Relaxed crystal structures

Ge8Te7Se (R3m), relaxed in r2SCAN+D4:
{"group": "R3m", "cell": {"a": 8.289, "c": 22.173}, "sites": [["Ge", "3a", 0, 0, 0], ["Ge", "3a", 0, 0, 0.4994], ["Ge", "9b", 0.1591, 0.8409, 0.8324], ["Ge", "9b", 0.1661, 0.8339, 0.3346], ["Te", "3a", 0, 0, 0.2694], ["Te", "9b", 0.1665, 0.8335, 0.1016], ["Te", "9b", 0.1664, 0.8336, 0.6017], ["Se", "3a", 0, 0, 0.7743]]}

GeSbSe (C2/m), relaxed in r2SCAN+D4:
{"group": "C2/m", "cell": {"a": 11.698, "b": 4.145, "c": 7.087, "beta": 91.2}, "sites": [["Ge", "4i", 0.0542, 0, 0.2973], ["Sb", "4i", 0.3871, 0, 0.9191], ["Se", "4i", 0.1412, 0, 0.6056]]}

Ge2AsS2 (C2/m), relaxed in r2SCAN+D4:
{"group": "C2/m", "cell": {"a": 19.219, "b": 3.478, "c": 7.245, "beta": 97.48}, "sites": [["Ge", "4i", 0.105, 0, 0.3703], ["Ge", "4i", 0.3373, 0, 0.0966], ["As", "4i", 0.2378, 0, 0.3849], ["S", "4i", 0.0961, 0, 0.7544], ["S", "4i", 0.4256, 0, 0.8331]]}
